Relaxed structures from a DFT study of Sb on C's site at the coherent twin boundary on (111) in C (Fd-3m)

They can include metastable forms and reference structures, such as a clean host or a free molecule. Learned potentials proposed many of the starting structures, and made any amorphous part.

A guest at one site (C431Sb, charge +1), relaxed in r2SCAN:
432
Lattice="7.5515 -4.3599 0 0 8.7197 0 0 0 37.0507" pbc="T T T"
C 6.292 -2.179 1.482
C 0.001 0.001 1.48
C 2.517 0 1.484
C 5.033 0.001 1.48
C 7.55 0 1.482
C 1.258 2.18 1.484
C 3.775 2.18 1.484
C 6.294 2.181 1.482
C 2.517 4.358 1.48
C 5.035 4.36 1.482
C 1.258 6.539 1.482
C 3.775 6.539 1.482
C 5.034 -2.907 1.996
C 1.258 -0.727 1.994
C 3.775 -0.727 1.994
C 6.288 -0.724 1.991
C 0 1.453 1.994
C 2.517 1.453 1.999
C 5.034 1.453 1.994
C 1.258 3.633 1.994
C 3.776 3.633 1.994
C 6.297 3.636 1.991
C 0 5.813 1.996
C 2.517 5.808 1.991
C 5.034 -2.907 3.536
C 7.548 -2.904 3.533
C 3.775 -0.731 3.533
C 6.285 -0.722 3.526
C 2.517 1.453 3.541
C 5.037 1.456 3.533
C 1.255 3.635 3.533
C 3.779 3.635 3.533
C 6.3 3.638 3.526
C 0 5.813 3.536
C 2.517 5.804 3.526
C 1.259 7.989 3.533
C 6.294 -3.631 4.048
C 5.031 -1.453 4.048
C 7.535 -1.444 4.031
C 1.256 0.725 4.05
C 3.778 0.725 4.05
C 6.291 0.729 4.048
C 2.517 2.909 4.05
C 5.05 2.916 4.031
C 1.257 5.084 4.048
C 3.777 5.084 4.048
C 2.517 7.248 4.031
C 0.003 7.267 4.048
C 6.293 -3.628 5.592
C 5.029 -1.456 5.592
C 7.522 -1.436 5.554
C 1.247 0.72 5.592
C 3.787 0.72 5.592
C 6.293 0.732 5.592
C 2.517 2.92 5.592
C 5.064 2.924 5.554
C 1.253 5.084 5.592
C 3.78 5.084 5.592
C 2.517 7.232 5.554
C 0.005 7.264 5.592
C 6.278 -2.175 6.106
C 2.517 -0.063 6.063
C 5.038 -0.002 6.112
C 7.54 0.01 6.106
C 1.204 2.211 6.063
C 3.83 2.211 6.063
C 6.307 2.184 6.106
C 2.517 4.365 6.112
C 5.045 4.37 6.106
C 7.547 4.357 6.112
C 1.255 6.525 6.106
C 3.779 6.525 6.106
C 2.517 -0.301 7.561
C 0.998 2.33 7.561
C 4.036 2.33 7.561
C 6.242 -2.171 7.667
C 5.037 -0.002 7.66
C 7.518 0.039 7.667
C 6.343 2.189 7.667
C 2.517 4.363 7.66
C 5.067 4.399 7.667
C 7.548 4.358 7.66
C 1.241 6.492 7.667
C 3.793 6.492 7.667
C 5.034 -2.907 8.189
C 7.471 -2.883 8.179
C 3.795 -0.808 8.179
C 6.279 -0.719 8.192
Sb 2.517 1.453 8.222
C 5.115 1.477 8.179
C 6.306 3.641 8.192
C 1.197 3.691 8.179
C 3.836 3.691 8.179
C 0 5.813 8.189
C 2.517 5.797 8.192
C 1.239 7.911 8.179
C 5.034 -2.907 9.773
C 7.54 -2.9 9.781
C 3.776 -0.739 9.781
C 6.289 -0.724 9.77
C 5.045 1.459 9.781
C 1.247 3.64 9.781
C 3.786 3.64 9.781
C 6.296 3.635 9.77
C 0 5.813 9.773
C 2.517 5.809 9.77
C 1.258 7.98 9.781
C 2.517 1.453 10.103
C 6.287 -2.176 10.298
C 5.036 -0.001 10.29
C 7.545 0.003 10.298
C 6.298 2.184 10.298
C 2.517 4.362 10.29
C 5.04 4.363 10.298
C 7.549 4.359 10.29
C 1.259 6.533 10.298
C 3.775 6.533 10.298
C 2.517 -0.035 10.378
C 1.228 2.197 10.378
C 3.806 2.197 10.378
C 6.288 -2.177 11.846
C -0.001 0 11.843
C 5.034 0 11.843
C 7.547 0.002 11.846
C 6.297 2.183 11.846
C 2.517 4.36 11.843
C 5.039 4.362 11.846
C 1.259 6.535 11.846
C 3.775 6.535 11.846
C 2.517 -0.033 11.892
C 1.23 2.196 11.892
C 3.804 2.196 11.892
C 6.293 -3.631 12.358
C 5.032 -1.454 12.358
C 7.536 -1.445 12.383
C 1.251 0.722 12.377
C 3.783 0.722 12.377
C 6.292 0.729 12.358
C 2.517 2.915 12.377
C 5.049 2.915 12.383
C 1.257 5.085 12.358
C 3.777 5.085 12.358
C 2.517 7.249 12.383
C 0.002 7.266 12.358
C 6.293 -3.632 13.902
C 5.033 -1.453 13.902
C 7.542 -1.448 13.914
C 1.255 0.725 13.911
C 3.779 0.725 13.911
C 6.292 0.728 13.902
C 2.517 2.911 13.911
C 5.043 2.912 13.914
C 1.258 5.085 13.902
C 3.776 5.085 13.902
C 0.001 7.266 13.902
C 2.517 7.256 13.914
C 5.034 -2.907 14.414
C 7.548 -2.905 14.42
C 3.776 -0.73 14.42
C 6.288 -0.724 14.421
C 2.517 1.453 14.418
C 5.037 1.454 14.42
C 1.256 3.635 14.42
C 3.778 3.635 14.42
C 6.297 3.635 14.421
C 0 5.813 14.414
C 2.517 5.808 14.421
C 1.258 7.99 14.42
C 5.034 -2.907 15.955
C 7.55 -2.906 15.958
C 3.776 -0.728 15.958
C 6.29 -0.725 15.958
C 2.517 1.453 15.956
C 5.035 1.454 15.958
C 1.257 3.634 15.958
C 3.776 3.634 15.958
C 6.295 3.635 15.958
C 0 5.813 15.955
C 2.517 5.81 15.958
C 1.258 7.992 15.958
C 6.292 -2.179 16.469
C 0 0 16.47
C 2.517 -0.001 16.468
C 5.033 0 16.47
C 7.55 0.001 16.469
C 1.258 2.18 16.468
C 3.776 2.18 16.468
C 6.294 2.18 16.469
C 2.517 4.359 16.47
C 5.035 4.36 16.469
C 1.258 6.539 16.469
C 3.775 6.539 16.469
C 3.776 -2.181 18.007
C 6.292 -2.18 18.007
C 0 0 18.008
C 2.517 0 18.007
C 5.034 0 18.008
C 1.258 2.18 18.007
C 3.776 2.18 18.007
C 6.293 2.18 18.007
C -0.001 4.36 18.007
C 2.517 4.359 18.008
C 5.034 4.36 18.007
C 1.258 6.539 18.007
C 6.293 -3.633 18.519
C 2.517 -1.454 18.518
C 5.034 -1.453 18.519
C 1.258 0.727 18.519
C 3.775 0.727 18.519
C 6.292 0.727 18.519
C -0.001 2.907 18.518
C 2.517 2.906 18.519
C 5.034 2.907 18.518
C 1.258 5.086 18.519
C 3.776 5.086 18.519
C 0 7.266 18.519
C 6.293 -3.633 20.057
C 2.517 -1.453 20.056
C 5.034 -1.453 20.057
C 1.258 0.727 20.057
C 3.775 0.727 20.057
C 6.293 0.727 20.057
C 0 2.907 20.056
C 2.517 2.906 20.057
C 5.034 2.907 20.056
C 1.258 5.086 20.057
C 3.776 5.086 20.057
C 0 7.266 20.057
C 5.034 -2.907 20.569
C 1.258 -0.727 20.569
C 3.775 -0.727 20.569
C 6.293 -0.727 20.569
C 0 1.453 20.569
C 2.517 1.453 20.569
C 5.034 1.453 20.569
C 1.258 3.633 20.569
C 3.775 3.633 20.569
C 6.293 3.633 20.569
C 0 5.813 20.569
C 2.517 5.813 20.569
C 5.034 -2.907 22.106
C 1.258 -0.727 22.106
C 3.775 -0.727 22.106
C 6.293 -0.727 22.106
C 0 1.453 22.106
C 2.517 1.453 22.106
C 5.034 1.453 22.106
C 1.258 3.633 22.106
C 3.775 3.633 22.106
C 6.293 3.633 22.106
C 0 5.813 22.106
C 2.517 5.813 22.106
C 3.775 -2.18 22.618
C 6.293 -2.18 22.618
C 0 0 22.618
C 2.517 0 22.618
C 5.034 0 22.618
C 1.258 2.18 22.618
C 3.775 2.18 22.618
C 6.293 2.18 22.618
C 0 4.36 22.618
C 2.517 4.36 22.618
C 5.034 4.36 22.618
C 1.258 6.54 22.618
C 3.775 -2.18 24.156
C 6.293 -2.18 24.156
C 0 0 24.156
C 2.517 0 24.156
C 5.034 0 24.156
C 1.258 2.18 24.156
C 3.775 2.18 24.156
C 6.293 2.18 24.156
C 0 4.36 24.156
C 2.517 4.36 24.156
C 5.034 4.36 24.156
C 1.258 6.54 24.156
C 6.293 -3.633 24.668
C 2.517 -1.453 24.668
C 5.034 -1.453 24.668
C 1.258 0.727 24.668
C 3.775 0.727 24.668
C 6.293 0.727 24.668
C 0 2.906 24.668
C 2.517 2.906 24.668
C 5.034 2.906 24.668
C 1.258 5.086 24.668
C 3.775 5.086 24.668
C 0 7.266 24.668
C 6.293 -3.633 26.204
C 2.517 -1.453 26.204
C 5.034 -1.453 26.204
C 1.258 0.727 26.204
C 3.775 0.727 26.204
C 6.293 0.727 26.204
C 0 2.906 26.204
C 2.517 2.906 26.204
C 5.034 2.906 26.204
C 1.258 5.086 26.204
C 3.775 5.086 26.204
C 0 7.266 26.204
C 5.034 -2.907 26.72
C 1.258 -0.727 26.72
C 3.775 -0.727 26.72
C 6.293 -0.727 26.72
C 0 1.453 26.72
C 2.517 1.453 26.72
C 5.034 1.453 26.72
C 1.258 3.633 26.72
C 3.775 3.633 26.72
C 6.293 3.633 26.72
C 0 5.813 26.72
C 2.517 5.813 26.72
C 5.034 -2.907 28.282
C 1.258 -0.727 28.282
C 3.775 -0.727 28.282
C 6.293 -0.727 28.282
C 0 1.453 28.282
C 2.517 1.453 28.282
C 5.034 1.453 28.282
C 1.258 3.633 28.282
C 3.775 3.633 28.282
C 6.293 3.633 28.282
C 0 5.813 28.282
C 2.517 5.813 28.282
C 6.293 -3.633 28.797
C 2.517 -1.453 28.797
C 5.034 -1.453 28.797
C 1.258 0.727 28.797
C 3.775 0.727 28.797
C 6.293 0.727 28.797
C 0 2.906 28.797
C 2.517 2.906 28.797
C 5.034 2.906 28.797
C 1.258 5.086 28.797
C 3.775 5.086 28.797
C 0 7.266 28.797
C 6.293 -3.633 30.334
C 2.517 -1.453 30.334
C 5.034 -1.453 30.334
C 1.258 0.727 30.334
C 3.775 0.727 30.334
C 6.293 0.727 30.334
C 0 2.906 30.334
C 2.517 2.907 30.334
C 5.034 2.906 30.334
C 1.258 5.086 30.334
C 3.775 5.086 30.334
C 0 7.266 30.334
C 3.775 -2.18 30.846
C 6.293 -2.18 30.846
C 0 0 30.846
C 2.517 0 30.846
C 5.034 0 30.846
C 1.258 2.18 30.846
C 3.775 2.18 30.846
C 6.293 2.18 30.846
C 0 4.36 30.846
C 2.517 4.36 30.846
C 5.034 4.36 30.846
C 1.258 6.54 30.846
C 3.775 -2.18 32.384
C 6.293 -2.18 32.384
C 0 0 32.384
C 2.517 0 32.383
C 5.034 0 32.384
C 1.258 2.18 32.383
C 3.775 2.18 32.383
C 6.293 2.18 32.384
C 0 4.36 32.384
C 2.517 4.36 32.384
C 5.034 4.36 32.384
C 1.258 6.54 32.384
C 5.034 -2.907 32.895
C 1.258 -0.727 32.896
C 3.775 -0.727 32.896
C 6.293 -0.727 32.896
C 0 1.453 32.896
C 2.517 1.453 32.895
C 5.034 1.453 32.896
C 1.258 3.633 32.896
C 3.775 3.633 32.896
C 6.293 3.633 32.896
C 0 5.813 32.895
C 2.517 5.813 32.896
C 5.034 -2.907 34.433
C 1.258 -0.727 34.433
C 3.775 -0.727 34.433
C 6.293 -0.727 34.433
C 0 1.453 34.433
C 2.517 1.453 34.433
C 5.034 1.453 34.433
C 1.258 3.633 34.433
C 3.775 3.633 34.433
C 6.293 3.633 34.433
C 0 5.813 34.433
C 2.517 5.813 34.433
C 6.293 -3.633 34.945
C 2.517 -1.453 34.946
C 5.034 -1.453 34.945
C 1.259 0.727 34.945
C 3.775 0.727 34.945
C 6.293 0.727 34.945
C 0 2.906 34.946
C 2.517 2.906 34.945
C 5.034 2.906 34.946
C 1.258 5.086 34.945
C 3.776 5.086 34.945
C 0 7.266 34.945
C 6.293 -3.633 36.483
C 2.517 -1.453 36.484
C 5.034 -1.453 36.483
C 1.259 0.727 36.483
C 3.775 0.727 36.483
C 6.292 0.727 36.483
C 0 2.907 36.484
C 2.517 2.906 36.483
C 5.034 2.907 36.484
C 1.258 5.086 36.483
C 3.776 5.086 36.483
C 0 7.266 36.483
C 3.776 -2.18 36.995
C 6.292 -2.18 36.995
C 0.001 0.001 36.994
C 2.517 0 36.996
C 5.033 0.001 36.994
C 1.259 2.18 36.996
C 3.775 2.18 36.996
C 6.293 2.18 36.995
C 0 4.36 36.995
C 2.517 4.359 36.994
C 5.034 4.36 36.995
C 1.258 6.539 36.995

A guest at one site (C431Sb, charge +1), relaxed in r2SCAN:
432
Lattice="7.5515 -4.3599 0 0 8.7197 0 0 0 37.0507" pbc="T T T"
C 3.772 -2.178 1.477
C 6.291 -2.178 1.479
C 0 0 1.481
C 2.52 0.001 1.479
C 5.034 0 1.483
C 1.261 2.182 1.479
C 3.779 2.182 1.477
C 6.292 2.177 1.479
C 0 4.356 1.477
C 2.517 4.36 1.483
C 5.032 4.361 1.479
C 1.259 6.537 1.479
C 5.026 -2.902 1.985
C 1.262 -0.729 1.989
C 3.776 -0.726 1.995
C 6.292 -0.727 1.995
C 0 1.457 1.989
C 2.526 1.458 1.985
C 5.035 1.453 1.995
C 1.259 3.633 1.995
C 3.776 3.634 1.995
C 6.289 3.631 1.989
C 0 5.804 1.985
C 2.517 5.813 1.995
C 5.021 -2.899 3.516
C 1.267 -0.731 3.523
C 3.777 -0.725 3.539
C 6.292 -0.726 3.539
C 0 1.463 3.523
C 2.531 1.461 3.516
C 5.035 1.452 3.539
C 1.26 3.634 3.539
C 3.775 3.634 3.539
C 6.285 3.629 3.523
C 0 5.797 3.516
C 2.517 5.812 3.539
C 6.264 -3.617 4.009
C 1.288 0.743 4.009
C 0 7.233 4.009
C 2.522 -1.456 4.053
C 5.033 -1.452 4.052
C 3.778 0.727 4.052
C 6.293 0.724 4.052
C 0 2.912 4.053
C 2.519 2.908 4.052
C 5.03 2.904 4.053
C 1.259 5.084 4.052
C 3.774 5.087 4.052
C 6.264 -3.617 5.524
C 1.287 0.743 5.524
C 0 7.233 5.524
C 2.527 -1.459 5.603
C 5.035 -1.451 5.602
C 3.778 0.726 5.602
C 6.291 0.726 5.602
C 0 2.917 5.603
C 2.517 2.909 5.602
C 5.025 2.901 5.603
C 1.261 5.085 5.602
C 3.774 5.085 5.602
C 0 0 5.799
C 3.785 -2.185 6.126
C 6.296 -2.165 6.116
C 2.529 -0.01 6.116
C 5.035 0 6.122
C 1.256 2.195 6.116
C 3.767 2.175 6.126
C 6.279 2.175 6.116
C 0 4.37 6.126
C 2.517 4.36 6.122
C 5.023 4.35 6.116
C 1.273 6.535 6.116
C 3.789 -2.188 7.68
C 6.27 -2.1 7.694
Sb 0 0 7.676
C 2.598 -0.019 7.694
C 5.035 0 7.677
C 6.236 2.12 7.694
C 3.763 2.172 7.68
C 1.282 2.259 7.694
C 4.954 4.34 7.694
C 0 4.375 7.68
C 2.517 4.36 7.677
C 1.316 6.48 7.694
C 5.032 -2.905 8.217
C 3.828 -0.732 8.201
C 6.272 -0.678 8.201
C 5.003 1.411 8.201
C 2.52 1.455 8.217
C 3.723 3.628 8.201
C 1.28 3.682 8.201
C 0 5.81 8.217
C 2.549 5.771 8.201
C 1.527 -0.882 8.321
C 0 1.763 8.321
C 6.025 3.478 8.321
C 5.037 -2.908 9.791
C 1.318 -0.761 9.836
C 3.793 -0.73 9.786
C 6.287 -0.71 9.786
C 5.023 1.44 9.786
C 0 1.522 9.836
C 2.515 1.452 9.791
C 1.265 3.65 9.786
C 3.759 3.63 9.786
C 6.234 3.599 9.836
C 0 5.816 9.791
C 2.529 5.8 9.786
C 3.781 -2.183 10.305
C 6.283 -2.16 10.329
C 0 0 10.301
C 2.54 -0.001 10.329
C 5.034 0 10.311
C 1.269 2.2 10.329
C 3.771 2.177 10.305
C 6.281 2.161 10.329
C 0 4.366 10.305
C 2.517 4.36 10.311
C 5.012 4.359 10.329
C 1.271 6.521 10.329
C 0 0 11.845
C 3.777 -2.18 11.85
C 6.286 -2.172 11.859
C 2.528 0.002 11.859
C 5.035 0 11.854
C 1.266 2.188 11.859
C 3.775 2.18 11.85
C 6.29 2.17 11.859
C 0 4.361 11.85
C 2.517 4.36 11.854
C 5.024 4.362 11.859
C 1.262 6.53 11.859
C 6.29 -3.631 12.361
C 2.52 -1.455 12.367
C 5.031 -1.451 12.369
C 1.262 0.729 12.361
C 3.78 0.728 12.369
C 6.293 0.723 12.369
C 0 2.91 12.367
C 2.521 2.909 12.369
C 5.032 2.905 12.367
C 1.259 5.083 12.369
C 3.772 5.088 12.369
C 0 7.262 12.361
C 6.293 -3.633 13.901
C 2.518 -1.454 13.905
C 5.033 -1.452 13.906
C 1.259 0.727 13.901
C 3.778 0.728 13.906
C 6.293 0.725 13.906
C 0 2.908 13.905
C 2.519 2.908 13.906
C 5.034 2.906 13.905
C 1.259 5.084 13.906
C 3.774 5.088 13.906
C 0 7.266 13.901
C 5.034 -2.906 14.416
C 1.259 -0.727 14.414
C 3.776 -0.726 14.418
C 6.293 -0.727 14.418
C 0 1.453 14.414
C 2.518 1.454 14.416
C 5.035 1.453 14.418
C 1.259 3.633 14.418
C 3.776 3.634 14.418
C 6.293 3.633 14.414
C 0 5.812 14.416
C 2.517 5.813 14.418
C 5.035 -2.907 15.954
C 1.259 -0.727 15.953
C 3.776 -0.726 15.955
C 6.293 -0.727 15.955
C 0 1.453 15.953
C 2.517 1.453 15.954
C 5.035 1.453 15.955
C 1.259 3.633 15.955
C 3.776 3.634 15.955
C 6.293 3.633 15.953
C 0 5.813 15.954
C 2.517 5.813 15.955
C 3.776 -2.18 16.466
C 6.293 -2.18 16.466
C 0 0 16.465
C 2.517 0 16.466
C 5.034 0 16.467
C 1.259 2.18 16.466
C 3.776 2.18 16.466
C 6.293 2.18 16.466
C 0 4.36 16.466
C 2.517 4.36 16.467
C 5.035 4.36 16.466
C 1.259 6.54 16.466
C 3.776 -2.18 18.004
C 6.293 -2.18 18.004
C 0 0 18.004
C 2.517 0 18.004
C 5.034 0 18.004
C 1.259 2.18 18.004
C 3.776 2.18 18.004
C 6.293 2.18 18.004
C 0 4.36 18.004
C 2.517 4.36 18.004
C 5.035 4.36 18.004
C 1.259 6.54 18.004
C 6.293 -3.633 18.516
C 2.517 -1.453 18.516
C 5.035 -1.453 18.516
C 1.259 0.727 18.516
C 3.776 0.727 18.516
C 6.293 0.727 18.516
C 0 2.907 18.516
C 2.517 2.907 18.516
C 5.035 2.907 18.516
C 1.259 5.087 18.516
C 3.776 5.086 18.516
C 0 7.267 18.516
C 6.293 -3.633 20.054
C 2.517 -1.453 20.054
C 5.035 -1.453 20.054
C 1.259 0.727 20.054
C 3.776 0.727 20.054
C 6.293 0.727 20.054
C 0 2.907 20.054
C 2.517 2.907 20.054
C 5.034 2.907 20.054
C 1.259 5.087 20.054
C 3.776 5.086 20.054
C 0 7.267 20.054
C 5.035 -2.907 20.566
C 1.259 -0.727 20.566
C 3.776 -0.727 20.566
C 6.293 -0.727 20.566
C 0 1.453 20.566
C 2.517 1.453 20.566
C 5.034 1.453 20.566
C 1.259 3.633 20.566
C 3.776 3.633 20.566
C 6.293 3.633 20.566
C 0 5.813 20.566
C 2.517 5.813 20.566
C 5.034 -2.907 22.104
C 1.259 -0.727 22.104
C 3.776 -0.727 22.104
C 6.293 -0.727 22.104
C 0 1.453 22.104
C 2.517 1.453 22.104
C 5.034 1.453 22.104
C 1.259 3.633 22.104
C 3.776 3.633 22.104
C 6.293 3.633 22.104
C 0 5.813 22.104
C 2.517 5.813 22.104
C 3.776 -2.18 22.615
C 6.293 -2.18 22.615
C 0 0 22.615
C 2.517 0 22.615
C 5.034 0 22.615
C 1.259 2.18 22.615
C 3.776 2.18 22.615
C 6.293 2.18 22.615
C 0 4.36 22.615
C 2.517 4.36 22.615
C 5.034 4.36 22.615
C 1.259 6.54 22.615
C 3.776 -2.18 24.153
C 6.293 -2.18 24.153
C 0 0 24.153
C 2.517 0 24.153
C 5.034 0 24.153
C 1.259 2.18 24.153
C 3.776 2.18 24.153
C 6.293 2.18 24.153
C 0 4.36 24.153
C 2.517 4.36 24.153
C 5.034 4.36 24.153
C 1.259 6.54 24.153
C 6.293 -3.633 24.665
C 2.517 -1.453 24.665
C 5.034 -1.453 24.665
C 1.259 0.727 24.665
C 3.776 0.727 24.665
C 6.293 0.727 24.665
C 0 2.907 24.665
C 2.517 2.907 24.665
C 5.034 2.907 24.665
C 1.259 5.087 24.665
C 3.776 5.087 24.665
C 0 7.266 24.665
C 6.293 -3.633 26.202
C 2.517 -1.453 26.202
C 5.034 -1.453 26.202
C 1.259 0.727 26.202
C 3.776 0.727 26.202
C 6.293 0.727 26.202
C 0 2.907 26.202
C 2.517 2.907 26.202
C 5.034 2.907 26.202
C 1.259 5.087 26.202
C 3.776 5.087 26.202
C 0 7.266 26.202
C 5.034 -2.907 26.717
C 1.259 -0.727 26.717
C 3.776 -0.727 26.717
C 6.293 -0.727 26.717
C 0 1.453 26.717
C 2.517 1.453 26.717
C 5.034 1.453 26.717
C 1.259 3.633 26.717
C 3.776 3.633 26.717
C 6.293 3.633 26.717
C 0 5.813 26.717
C 2.517 5.813 26.717
C 5.034 -2.907 28.279
C 1.259 -0.727 28.279
C 3.776 -0.727 28.279
C 6.293 -0.727 28.279
C 0 1.453 28.279
C 2.517 1.453 28.279
C 5.034 1.453 28.279
C 1.259 3.633 28.279
C 3.776 3.633 28.279
C 6.293 3.633 28.279
C 0 5.813 28.279
C 2.517 5.813 28.279
C 6.293 -3.633 28.794
C 2.517 -1.453 28.795
C 5.034 -1.453 28.795
C 1.259 0.727 28.794
C 3.776 0.727 28.795
C 6.293 0.727 28.795
C 0 2.907 28.795
C 2.517 2.907 28.795
C 5.034 2.907 28.795
C 1.259 5.087 28.795
C 3.776 5.087 28.795
C 0 7.266 28.794
C 6.293 -3.633 30.331
C 2.517 -1.453 30.331
C 5.034 -1.453 30.331
C 1.259 0.727 30.331
C 3.776 0.727 30.331
C 6.293 0.727 30.331
C 0 2.907 30.331
C 2.517 2.907 30.331
C 5.034 2.907 30.331
C 1.259 5.087 30.331
C 3.776 5.087 30.331
C 0 7.266 30.331
C 3.776 -2.18 30.843
C 6.293 -2.18 30.843
C 0 0 30.843
C 2.517 0 30.843
C 5.034 0 30.843
C 1.259 2.18 30.843
C 3.776 2.18 30.843
C 6.293 2.18 30.843
C 0 4.36 30.843
C 2.517 4.36 30.843
C 5.034 4.36 30.843
C 1.259 6.54 30.843
C 3.776 -2.18 32.381
C 6.293 -2.18 32.381
C 0 0 32.38
C 2.517 0 32.381
C 5.034 0 32.38
C 1.259 2.18 32.381
C 3.776 2.18 32.381
C 6.293 2.18 32.381
C 0 4.36 32.381
C 2.517 4.36 32.38
C 5.034 4.36 32.381
C 1.259 6.54 32.381
C 5.034 -2.907 32.893
C 1.259 -0.727 32.893
C 3.776 -0.727 32.892
C 6.293 -0.727 32.892
C 0 1.453 32.893
C 2.517 1.453 32.893
C 5.035 1.453 32.892
C 1.259 3.633 32.892
C 3.776 3.633 32.892
C 6.293 3.633 32.893
C 0 5.813 32.893
C 2.517 5.813 32.892
C 5.034 -2.906 34.431
C 1.259 -0.727 34.43
C 3.776 -0.726 34.43
C 6.293 -0.727 34.43
C 0 1.453 34.43
C 2.517 1.453 34.431
C 5.035 1.453 34.43
C 1.259 3.633 34.43
C 3.776 3.633 34.43
C 6.293 3.633 34.43
C 0 5.813 34.431
C 2.517 5.813 34.43
C 6.293 -3.633 34.943
C 2.517 -1.453 34.942
C 5.034 -1.453 34.942
C 1.259 0.727 34.943
C 3.776 0.727 34.942
C 6.293 0.726 34.942
C 0 2.906 34.942
C 2.518 2.907 34.942
C 5.035 2.907 34.942
C 1.259 5.086 34.942
C 3.775 5.087 34.942
C 0 7.266 34.943
C 6.293 -3.633 36.481
C 2.517 -1.453 36.479
C 5.034 -1.453 36.48
C 1.259 0.727 36.481
C 3.777 0.727 36.48
C 6.293 0.726 36.48
C 0 2.906 36.479
C 2.518 2.907 36.48
C 5.035 2.907 36.479
C 1.259 5.086 36.48
C 3.775 5.087 36.48
C 0 7.266 36.481
C 3.774 -2.179 36.991
C 6.292 -2.179 36.992
C 0 0 36.993
C 2.518 0 36.992
C 5.034 0 36.994
C 1.259 2.181 36.992
C 3.778 2.181 36.991
C 6.293 2.179 36.992
C 0 4.357 36.991
C 2.517 4.36 36.994
C 5.033 4.36 36.992
C 1.259 6.539 36.992
